Relaxed structures from a DFT study of CoSi2 (Fm-3m); fluorite-type structure, under a constant hydrostatic tension of 2 GPa, in tension along [100]

They can include metastable forms, forms that only their symmetry keeps from distorting, and reference structures, such as a clean host or a free molecule. Many lattices were held, and may come from another functional.

The crystal (CoSi2), relaxed in r2SCAN with the lattice free, under a hydrostatic tension of 2 GPa:
{"group": "Fm-3m", "cell": {"a": 5.331}, "sites": [["Co", "4a", 0, 0, 0], ["Si", "8c", 0.25, 0.25, 0.25]]}

The crystal (CoSi2), relaxed in r2SCAN with its tensile strain held at 1% and its other strains free, under a hydrostatic tension of 2 GPa:
{"group": "I4/mmm", "cell": {"a": 3.755, "c": 5.384}, "sites": [["Co", "2a", 0, 0, 0], ["Si", "4d", 0, 0.5, 0.25]]}

The crystal (CoSi2), relaxed in r2SCAN with its tensile strain held at 2.5% and its other strains free, under a hydrostatic tension of 2 GPa:
{"group": "I4/mmm", "cell": {"a": 3.735, "c": 5.464}, "sites": [["Co", "2a", 0, 0, 0], ["Si", "4d", 0, 0.5, 0.25]]}

The crystal (CoSi2), relaxed in r2SCAN with its tensile strain held at 5% and its other strains free, under a hydrostatic tension of 2 GPa:
{"group": "I4/mmm", "cell": {"a": 3.701, "c": 5.598}, "sites": [["Co", "2a", 0, 0, 0], ["Si", "4d", 0, 0.5, 0.25]]}

The crystal (CoSi2), relaxed in r2SCAN with its tensile strain held at 7.5% and its other strains free, under a hydrostatic tension of 2 GPa:
{"group": "I4/mmm", "cell": {"a": 3.67, "c": 5.731}, "sites": [["Co", "2a", 0, 0, 0], ["Si", "4d", 0, 0.5, 0.25]]}

The crystal (CoSi2), relaxed in r2SCAN with its tensile strain held at 10% and its other strains free, under a hydrostatic tension of 2 GPa:
{"group": "I4/mmm", "cell": {"a": 3.641, "c": 5.864}, "sites": [["Co", "2a", 0, 0, 0], ["Si", "4d", 0, 0.5, 0.25]]}

The crystal (CoSi2), relaxed in r2SCAN with its tensile strain held at 12.5% and its other strains free, under a hydrostatic tension of 2 GPa:
{"group": "I4/mmm", "cell": {"a": 3.613, "c": 5.998}, "sites": [["Co", "2a", 0, 0, 0], ["Si", "4d", 0, 0.5, 0.25]]}

The crystal (CoSi2), relaxed in r2SCAN with its tensile strain held at 15% and its other strains free, under a hydrostatic tension of 2 GPa:
{"group": "I4/mmm", "cell": {"a": 3.588, "c": 6.131}, "sites": [["Co", "2a", 0, 0, 0], ["Si", "4d", 0, 0.5, 0.25]]}

The crystal (CoSi2), relaxed in r2SCAN with its tensile strain held at 17.5% and its other strains free, under a hydrostatic tension of 2 GPa:
{"group": "I4/mmm", "cell": {"a": 3.563, "c": 6.264}, "sites": [["Co", "2a", 0, 0, 0], ["Si", "4d", 0, 0.5, 0.25]]}

The crystal (CoSi2), relaxed in r2SCAN with its tensile strain held at 20% and its other strains free, under a hydrostatic tension of 2 GPa:
{"group": "I4/mmm", "cell": {"a": 3.542, "c": 6.397}, "sites": [["Co", "2a", 0, 0, 0], ["Si", "4d", 0, 0.5, 0.25]]}

The crystal (CoSi2), relaxed in r2SCAN with its tensile strain held at 22.5% and its other strains free, under a hydrostatic tension of 2 GPa:
{"group": "I4/mmm", "cell": {"a": 3.525, "c": 6.531}, "sites": [["Co", "2a", 0, 0, 0], ["Si", "4d", 0, 0.5, 0.25]]}

The crystal (CoSi2), relaxed in r2SCAN with its tensile strain held at 25% and its other strains free, under a hydrostatic tension of 2 GPa:
{"group": "I4/mmm", "cell": {"a": 3.509, "c": 6.664}, "sites": [["Co", "2a", 0, 0, 0], ["Si", "4d", 0, 0.5, 0.25]]}

The crystal (CoSi2), relaxed in r2SCAN with its tensile strain held at 27.5% and its other strains free, under a hydrostatic tension of 2 GPa:
{"group": "I4/mmm", "cell": {"a": 3.495, "c": 6.797}, "sites": [["Co", "2a", 0, 0, 0], ["Si", "4d", 0, 0.5, 0.25]]}

The crystal (CoSi2), relaxed in r2SCAN with its tensile strain held at 30% and its other strains free, under a hydrostatic tension of 2 GPa:
{"group": "I4/mmm", "cell": {"a": 3.482, "c": 6.93}, "sites": [["Co", "2a", 0, 0, 0], ["Si", "4d", 0, 0.5, 0.25]]}

The crystal (CoSi2), relaxed in r2SCAN with its tensile strain held at 32.5% and its other strains free, under a hydrostatic tension of 2 GPa:
{"group": "I4/mmm", "cell": {"a": 3.473, "c": 7.064}, "sites": [["Co", "2a", 0, 0, 0], ["Si", "4d", 0, 0.5, 0.25]]}

The crystal (CoSi2), relaxed in r2SCAN with its tensile strain held at 35% and its other strains free, under a hydrostatic tension of 2 GPa:
{"group": "I4/mmm", "cell": {"a": 3.461, "c": 7.197}, "sites": [["Co", "2a", 0, 0, 0], ["Si", "4d", 0, 0.5, 0.25]]}

The crystal (CoSi2), relaxed in r2SCAN with its tensile strain held at 37.5% and its other strains free, under a hydrostatic tension of 2 GPa:
{"group": "I4/mmm", "cell": {"a": 3.452, "c": 7.33}, "sites": [["Co", "2a", 0, 0, 0], ["Si", "4d", 0, 0.5, 0.25]]}

The crystal (CoSi2), relaxed in r2SCAN with its tensile strain held at 40% and its other strains free, under a hydrostatic tension of 2 GPa:
{"group": "I4/mmm", "cell": {"a": 3.445, "c": 7.464}, "sites": [["Co", "2a", 0, 0, 0], ["Si", "4d", 0, 0.5, 0.25]]}

The crystal (CoSi2), relaxed in r2SCAN with its tensile strain held at 42.5% and its other strains free, under a hydrostatic tension of 2 GPa:
{"group": "I4/mmm", "cell": {"a": 3.433, "c": 7.597}, "sites": [["Co", "2a", 0, 0, 0], ["Si", "4d", 0, 0.5, 0.25]]}

The crystal (CoSi2), relaxed in r2SCAN with its tensile strain held at 45% and its other strains free, under a hydrostatic tension of 2 GPa:
{"group": "I4/mmm", "cell": {"a": 3.429, "c": 7.73}, "sites": [["Co", "2a", 0, 0, 0], ["Si", "4d", 0, 0.5, 0.25]]}

The crystal (CoSi2), relaxed in r2SCAN with its tensile strain held at 47.5% and its other strains free, under a hydrostatic tension of 2 GPa:
{"group": "I4/mmm", "cell": {"a": 3.421, "c": 7.863}, "sites": [["Co", "2a", 0, 0, 0], ["Si", "4d", 0, 0.5, 0.25]]}

The crystal (CoSi2), relaxed in r2SCAN with its tensile strain held at 50% and its other strains free, under a hydrostatic tension of 2 GPa:
{"group": "I4/mmm", "cell": {"a": 3.416, "c": 7.997}, "sites": [["Co", "2a", 0, 0, 0], ["Si", "4d", 0, 0.5, 0.25]]}

The crystal (CoSi2), relaxed in r2SCAN with its tensile strain held at 52.5% and its other strains free, under a hydrostatic tension of 2 GPa:
{"group": "I4/mmm", "cell": {"a": 3.411, "c": 8.13}, "sites": [["Co", "2a", 0, 0, 0], ["Si", "4d", 0, 0.5, 0.25]]}

The crystal (CoSi2), relaxed in r2SCAN with its tensile strain held at 57.5% and its other strains free, under a hydrostatic tension of 2 GPa:
{"group": "I4/mmm", "cell": {"a": 3.402, "c": 8.397}, "sites": [["Co", "2a", 0, 0, 0], ["Si", "4d", 0, 0.5, 0.25]]}

The crystal (CoSi2), relaxed in r2SCAN with its tensile strain held at 60% and its other strains free, under a hydrostatic tension of 2 GPa:
{"group": "I4/mmm", "cell": {"a": 3.398, "c": 8.53}, "sites": [["Co", "2a", 0, 0, 0], ["Si", "4d", 0, 0.5, 0.25]]}

The crystal (CoSi2), relaxed in r2SCAN with its tensile strain held at 62.5% and its other strains free, under a hydrostatic tension of 2 GPa:
{"group": "I4/mmm", "cell": {"a": 3.394, "c": 8.663}, "sites": [["Co", "2a", 0, 0, 0], ["Si", "4d", 0, 0.5, 0.25]]}

The crystal (CoSi2), relaxed in r2SCAN with its tensile strain held at 65% and its other strains free, under a hydrostatic tension of 2 GPa:
{"group": "I4/mmm", "cell": {"a": 3.39, "c": 8.796}, "sites": [["Co", "2a", 0, 0, 0], ["Si", "4d", 0, 0.5, 0.25]]}

The crystal (CoSi2), relaxed in r2SCAN with its tensile strain held at 55% and its other strains free, under a hydrostatic tension of 2 GPa:
{"group": "I4/mmm", "cell": {"a": 3.406, "c": 8.263}, "sites": [["Co", "2a", 0, 0, 0], ["Si", "4d", 0, 0.5, 0.25]]}

The crystal (CoSi2), relaxed in PBEsol with the lattice free, under a hydrostatic tension of 2 GPa:
{"group": "Fm-3m", "cell": {"a": 5.333}, "sites": [["Co", "4a", 0, 0, 0], ["Si", "8c", 0.25, 0.25, 0.25]]}

The crystal (CoSi2), relaxed in PBEsol with its tensile strain held at 1% and its other strains free, under a hydrostatic tension of 2 GPa:
{"group": "I4/mmm", "cell": {"a": 3.757, "c": 5.387}, "sites": [["Co", "2a", 0, 0, 0], ["Si", "4d", 0, 0.5, 0.25]]}

The crystal (CoSi2), relaxed in PBEsol with its tensile strain held at 2.5% and its other strains free, under a hydrostatic tension of 2 GPa:
{"group": "I4/mmm", "cell": {"a": 3.736, "c": 5.467}, "sites": [["Co", "2a", 0, 0, 0], ["Si", "4d", 0, 0.5, 0.25]]}

The crystal (CoSi2), relaxed in PBEsol with its tensile strain held at 5% and its other strains free, under a hydrostatic tension of 2 GPa:
{"group": "I4/mmm", "cell": {"a": 3.703, "c": 5.6}, "sites": [["Co", "2a", 0, 0, 0], ["Si", "4d", 0, 0.5, 0.25]]}

The crystal (CoSi2), relaxed in PBEsol with its tensile strain held at 7.5% and its other strains free, under a hydrostatic tension of 2 GPa:
{"group": "I4/mmm", "cell": {"a": 3.671, "c": 5.734}, "sites": [["Co", "2a", 0, 0, 0], ["Si", "4d", 0, 0.5, 0.25]]}

The crystal (CoSi2), relaxed in PBEsol with its tensile strain held at 10% and its other strains free, under a hydrostatic tension of 2 GPa:
{"group": "I4/mmm", "cell": {"a": 3.642, "c": 5.867}, "sites": [["Co", "2a", 0, 0, 0], ["Si", "4d", 0, 0.5, 0.25]]}

The crystal (CoSi2), relaxed in PBEsol with its tensile strain held at 12.5% and its other strains free, under a hydrostatic tension of 2 GPa:
{"group": "I4/mmm", "cell": {"a": 3.614, "c": 6.0}, "sites": [["Co", "2a", 0, 0, 0], ["Si", "4d", 0, 0.5, 0.25]]}

The crystal (CoSi2), relaxed in PBEsol with its tensile strain held at 15% and its other strains free, under a hydrostatic tension of 2 GPa:
{"group": "I4/mmm", "cell": {"a": 3.589, "c": 6.134}, "sites": [["Co", "2a", 0, 0, 0], ["Si", "4d", 0, 0.5, 0.25]]}

The crystal (CoSi2), relaxed in PBEsol with its tensile strain held at 17.5% and its other strains free, under a hydrostatic tension of 2 GPa:
{"group": "I4/mmm", "cell": {"a": 3.565, "c": 6.267}, "sites": [["Co", "2a", 0, 0, 0], ["Si", "4d", 0, 0.5, 0.25]]}

The crystal (CoSi2), relaxed in PBEsol with its tensile strain held at 20% and its other strains free, under a hydrostatic tension of 2 GPa:
{"group": "I4/mmm", "cell": {"a": 3.543, "c": 6.4}, "sites": [["Co", "2a", 0, 0, 0], ["Si", "4d", 0, 0.5, 0.25]]}

The crystal (CoSi2), relaxed in PBEsol with its tensile strain held at 22.5% and its other strains free, under a hydrostatic tension of 2 GPa:
{"group": "I4/mmm", "cell": {"a": 3.525, "c": 6.534}, "sites": [["Co", "2a", 0, 0, 0], ["Si", "4d", 0, 0.5, 0.25]]}

The crystal (CoSi2), relaxed in PBEsol with its tensile strain held at 25% and its other strains free, under a hydrostatic tension of 2 GPa:
{"group": "I4/mmm", "cell": {"a": 3.509, "c": 6.667}, "sites": [["Co", "2a", 0, 0, 0], ["Si", "4d", 0, 0.5, 0.25]]}

The crystal (CoSi2), relaxed in PBEsol with its tensile strain held at 27.5% and its other strains free, under a hydrostatic tension of 2 GPa:
{"group": "I4/mmm", "cell": {"a": 3.495, "c": 6.8}, "sites": [["Co", "2a", 0, 0, 0], ["Si", "4d", 0, 0.5, 0.25]]}

The crystal (CoSi2), relaxed in PBEsol with its tensile strain held at 30% and its other strains free, under a hydrostatic tension of 2 GPa:
{"group": "I4/mmm", "cell": {"a": 3.481, "c": 6.934}, "sites": [["Co", "2a", 0, 0, 0], ["Si", "4d", 0, 0.5, 0.25]]}

The crystal (CoSi2), relaxed in PBEsol with its tensile strain held at 32.5% and its other strains free, under a hydrostatic tension of 2 GPa:
{"group": "I4/mmm", "cell": {"a": 3.469, "c": 7.067}, "sites": [["Co", "2a", 0, 0, 0], ["Si", "4d", 0, 0.5, 0.25]]}

The crystal (CoSi2), relaxed in PBEsol with its tensile strain held at 35% and its other strains free, under a hydrostatic tension of 2 GPa:
{"group": "I4/mmm", "cell": {"a": 3.458, "c": 7.2}, "sites": [["Co", "2a", 0, 0, 0], ["Si", "4d", 0, 0.5, 0.25]]}

The crystal (CoSi2), relaxed in PBEsol with its tensile strain held at 37.5% and its other strains free, under a hydrostatic tension of 2 GPa:
{"group": "I4/mmm", "cell": {"a": 3.448, "c": 7.334}, "sites": [["Co", "2a", 0, 0, 0], ["Si", "4d", 0, 0.5, 0.25]]}

The crystal (CoSi2), relaxed in PBEsol with its tensile strain held at 40% and its other strains free, under a hydrostatic tension of 2 GPa:
{"group": "I4/mmm", "cell": {"a": 3.438, "c": 7.467}, "sites": [["Co", "2a", 0, 0, 0], ["Si", "4d", 0, 0.5, 0.25]]}

The crystal (CoSi2), relaxed in PBEsol with its tensile strain held at 42.5% and its other strains free, under a hydrostatic tension of 2 GPa:
{"group": "I4/mmm", "cell": {"a": 3.429, "c": 7.6}, "sites": [["Co", "2a", 0, 0, 0], ["Si", "4d", 0, 0.5, 0.25]]}

The crystal (CoSi2), relaxed in PBEsol with its tensile strain held at 45% and its other strains free, under a hydrostatic tension of 2 GPa:
{"group": "I4/mmm", "cell": {"a": 3.42, "c": 7.734}, "sites": [["Co", "2a", 0, 0, 0], ["Si", "4d", 0, 0.5, 0.25]]}

The crystal (CoSi2), relaxed in PBEsol with its tensile strain held at 47.5% and its other strains free, under a hydrostatic tension of 2 GPa:
{"group": "I4/mmm", "cell": {"a": 3.412, "c": 7.867}, "sites": [["Co", "2a", 0, 0, 0], ["Si", "4d", 0, 0.5, 0.25]]}

The crystal (CoSi2), relaxed in PBEsol with its tensile strain held at 50% and its other strains free, under a hydrostatic tension of 2 GPa:
{"group": "I4/mmm", "cell": {"a": 3.405, "c": 8.0}, "sites": [["Co", "2a", 0, 0, 0], ["Si", "4d", 0, 0.5, 0.25]]}

The crystal (CoSi2), relaxed in PBEsol with its tensile strain held at 52.5% and its other strains free, under a hydrostatic tension of 2 GPa:
{"group": "I4/mmm", "cell": {"a": 3.399, "c": 8.134}, "sites": [["Co", "2a", 0, 0, 0], ["Si", "4d", 0, 0.5, 0.25]]}

The crystal (CoSi2), relaxed in PBEsol with its tensile strain held at 57.5% and its other strains free, under a hydrostatic tension of 2 GPa:
{"group": "I4/mmm", "cell": {"a": 3.387, "c": 8.4}, "sites": [["Co", "2a", 0, 0, 0], ["Si", "4d", 0, 0.5, 0.25]]}

The crystal (CoSi2), relaxed in PBEsol with its tensile strain held at 60% and its other strains free, under a hydrostatic tension of 2 GPa:
{"group": "I4/mmm", "cell": {"a": 3.384, "c": 8.534}, "sites": [["Co", "2a", 0, 0, 0], ["Si", "4d", 0, 0.5, 0.25]]}

The crystal (CoSi2), relaxed in PBEsol with its tensile strain held at 62.5% and its other strains free, under a hydrostatic tension of 2 GPa:
{"group": "I4/mmm", "cell": {"a": 3.378, "c": 8.667}, "sites": [["Co", "2a", 0, 0, 0], ["Si", "4d", 0, 0.5, 0.25]]}

The crystal (CoSi2), relaxed in PBEsol with its tensile strain held at 65% and its other strains free, under a hydrostatic tension of 2 GPa:
{"group": "I4/mmm", "cell": {"a": 3.374, "c": 8.8}, "sites": [["Co", "2a", 0, 0, 0], ["Si", "4d", 0, 0.5, 0.25]]}

The crystal (CoSi2), relaxed in PBEsol with its tensile strain held at 55% and its other strains free, under a hydrostatic tension of 2 GPa:
{"group": "I4/mmm", "cell": {"a": 3.392, "c": 8.267}, "sites": [["Co", "2a", 0, 0, 0], ["Si", "4d", 0, 0.5, 0.25]]}

The crystal (CoSi2), relaxed in RPBE with the lattice free, under a hydrostatic tension of 2 GPa:
{"group": "Fm-3m", "cell": {"a": 5.407}, "sites": [["Co", "4a", 0, 0, 0], ["Si", "8c", 0.25, 0.25, 0.25]]}

The crystal (CoSi2), relaxed in RPBE with its tensile strain held at 1% and its other strains free, under a hydrostatic tension of 2 GPa:
{"group": "I4/mmm", "cell": {"a": 3.809, "c": 5.461}, "sites": [["Co", "2a", 0, 0, 0], ["Si", "4d", 0, 0.5, 0.25]]}

The crystal (CoSi2), relaxed in RPBE with its tensile strain held at 2.5% and its other strains free, under a hydrostatic tension of 2 GPa:
{"group": "I4/mmm", "cell": {"a": 3.787, "c": 5.542}, "sites": [["Co", "2a", 0, 0, 0], ["Si", "4d", 0, 0.5, 0.25]]}

The crystal (CoSi2), relaxed in RPBE with its tensile strain held at 5% and its other strains free, under a hydrostatic tension of 2 GPa:
{"group": "I4/mmm", "cell": {"a": 3.753, "c": 5.678}, "sites": [["Co", "2a", 0, 0, 0], ["Si", "4d", 0, 0.5, 0.25]]}

The crystal (CoSi2), relaxed in RPBE with its tensile strain held at 7.5% and its other strains free, under a hydrostatic tension of 2 GPa:
{"group": "I4/mmm", "cell": {"a": 3.721, "c": 5.813}, "sites": [["Co", "2a", 0, 0, 0], ["Si", "4d", 0, 0.5, 0.25]]}

The crystal (CoSi2), relaxed in RPBE with its tensile strain held at 10% and its other strains free, under a hydrostatic tension of 2 GPa:
{"group": "I4/mmm", "cell": {"a": 3.69, "c": 5.948}, "sites": [["Co", "2a", 0, 0, 0], ["Si", "4d", 0, 0.5, 0.25]]}

The crystal (CoSi2), relaxed in RPBE with its tensile strain held at 12.5% and its other strains free, under a hydrostatic tension of 2 GPa:
{"group": "I4/mmm", "cell": {"a": 3.661, "c": 6.083}, "sites": [["Co", "2a", 0, 0, 0], ["Si", "4d", 0, 0.5, 0.25]]}

The crystal (CoSi2), relaxed in RPBE with its tensile strain held at 15% and its other strains free, under a hydrostatic tension of 2 GPa:
{"group": "I4/mmm", "cell": {"a": 3.635, "c": 6.218}, "sites": [["Co", "2a", 0, 0, 0], ["Si", "4d", 0, 0.5, 0.25]]}

The crystal (CoSi2), relaxed in RPBE with its tensile strain held at 17.5% and its other strains free, under a hydrostatic tension of 2 GPa:
{"group": "I4/mmm", "cell": {"a": 3.611, "c": 6.354}, "sites": [["Co", "2a", 0, 0, 0], ["Si", "4d", 0, 0.5, 0.25]]}

The crystal (CoSi2), relaxed in RPBE with its tensile strain held at 20% and its other strains free, under a hydrostatic tension of 2 GPa:
{"group": "I4/mmm", "cell": {"a": 3.588, "c": 6.489}, "sites": [["Co", "2a", 0, 0, 0], ["Si", "4d", 0, 0.5, 0.25]]}

The crystal (CoSi2), relaxed in RPBE with its tensile strain held at 22.5% and its other strains free, under a hydrostatic tension of 2 GPa:
{"group": "I4/mmm", "cell": {"a": 3.57, "c": 6.624}, "sites": [["Co", "2a", 0, 0, 0], ["Si", "4d", 0, 0.5, 0.25]]}

The crystal (CoSi2), relaxed in RPBE with its tensile strain held at 25% and its other strains free, under a hydrostatic tension of 2 GPa:
{"group": "I4/mmm", "cell": {"a": 3.554, "c": 6.759}, "sites": [["Co", "2a", 0, 0, 0], ["Si", "4d", 0, 0.5, 0.25]]}

The crystal (CoSi2), relaxed in RPBE with its tensile strain held at 27.5% and its other strains free, under a hydrostatic tension of 2 GPa:
{"group": "I4/mmm", "cell": {"a": 3.541, "c": 6.894}, "sites": [["Co", "2a", 0, 0, 0], ["Si", "4d", 0, 0.5, 0.25]]}

The crystal (CoSi2), relaxed in RPBE with its tensile strain held at 30% and its other strains free, under a hydrostatic tension of 2 GPa:
{"group": "I4/mmm", "cell": {"a": 3.526, "c": 7.029}, "sites": [["Co", "2a", 0, 0, 0], ["Si", "4d", 0, 0.5, 0.25]]}

The crystal (CoSi2), relaxed in RPBE with its tensile strain held at 32.5% and its other strains free, under a hydrostatic tension of 2 GPa:
{"group": "I4/mmm", "cell": {"a": 3.514, "c": 7.165}, "sites": [["Co", "2a", 0, 0, 0], ["Si", "4d", 0, 0.5, 0.25]]}

The crystal (CoSi2), relaxed in RPBE with its tensile strain held at 35% and its other strains free, under a hydrostatic tension of 2 GPa:
{"group": "I4/mmm", "cell": {"a": 3.503, "c": 7.3}, "sites": [["Co", "2a", 0, 0, 0], ["Si", "4d", 0, 0.5, 0.25]]}

The crystal (CoSi2), relaxed in RPBE with its tensile strain held at 37.5% and its other strains free, under a hydrostatic tension of 2 GPa:
{"group": "I4/mmm", "cell": {"a": 3.493, "c": 7.435}, "sites": [["Co", "2a", 0, 0, 0], ["Si", "4d", 0, 0.5, 0.25]]}

The crystal (CoSi2), relaxed in RPBE with its tensile strain held at 40% and its other strains free, under a hydrostatic tension of 2 GPa:
{"group": "I4/mmm", "cell": {"a": 3.484, "c": 7.57}, "sites": [["Co", "2a", 0, 0, 0], ["Si", "4d", 0, 0.5, 0.25]]}

The crystal (CoSi2), relaxed in RPBE with its tensile strain held at 42.5% and its other strains free, under a hydrostatic tension of 2 GPa:
{"group": "I4/mmm", "cell": {"a": 3.475, "c": 7.705}, "sites": [["Co", "2a", 0, 0, 0], ["Si", "4d", 0, 0.5, 0.25]]}

The crystal (CoSi2), relaxed in RPBE with its tensile strain held at 45% and its other strains free, under a hydrostatic tension of 2 GPa:
{"group": "I4/mmm", "cell": {"a": 3.466, "c": 7.841}, "sites": [["Co", "2a", 0, 0, 0], ["Si", "4d", 0, 0.5, 0.25]]}

The crystal (CoSi2), relaxed in RPBE with its tensile strain held at 47.5% and its other strains free, under a hydrostatic tension of 2 GPa:
{"group": "I4/mmm", "cell": {"a": 3.459, "c": 7.976}, "sites": [["Co", "2a", 0, 0, 0], ["Si", "4d", 0, 0.5, 0.25]]}

The crystal (CoSi2), relaxed in RPBE with its tensile strain held at 50% and its other strains free, under a hydrostatic tension of 2 GPa:
{"group": "I4/mmm", "cell": {"a": 3.453, "c": 8.111}, "sites": [["Co", "2a", 0, 0, 0], ["Si", "4d", 0, 0.5, 0.25]]}

The crystal (CoSi2), relaxed in RPBE with its tensile strain held at 52.5% and its other strains free, under a hydrostatic tension of 2 GPa:
{"group": "I4/mmm", "cell": {"a": 3.446, "c": 8.246}, "sites": [["Co", "2a", 0, 0, 0], ["Si", "4d", 0, 0.5, 0.25]]}

The crystal (CoSi2), relaxed in RPBE with its tensile strain held at 57.5% and its other strains free, under a hydrostatic tension of 2 GPa:
{"group": "I4/mmm", "cell": {"a": 3.435, "c": 8.516}, "sites": [["Co", "2a", 0, 0, 0], ["Si", "4d", 0, 0.5, 0.25]]}

The crystal (CoSi2), relaxed in RPBE with its tensile strain held at 60% and its other strains free, under a hydrostatic tension of 2 GPa:
{"group": "I4/mmm", "cell": {"a": 3.43, "c": 8.652}, "sites": [["Co", "2a", 0, 0, 0], ["Si", "4d", 0, 0.5, 0.25]]}

The crystal (CoSi2), relaxed in RPBE with its tensile strain held at 62.5% and its other strains free, under a hydrostatic tension of 2 GPa:
{"group": "I4/mmm", "cell": {"a": 3.426, "c": 8.787}, "sites": [["Co", "2a", 0, 0, 0], ["Si", "4d", 0, 0.5, 0.25]]}

The crystal (CoSi2), relaxed in RPBE with its tensile strain held at 65% and its other strains free, under a hydrostatic tension of 2 GPa:
{"group": "I4/mmm", "cell": {"a": 3.422, "c": 8.922}, "sites": [["Co", "2a", 0, 0, 0], ["Si", "4d", 0, 0.5, 0.25]]}

The crystal (CoSi2), relaxed in RPBE with its tensile strain held at 55% and its other strains free, under a hydrostatic tension of 2 GPa:
{"group": "I4/mmm", "cell": {"a": 3.44, "c": 8.381}, "sites": [["Co", "2a", 0, 0, 0], ["Si", "4d", 0, 0.5, 0.25]]}
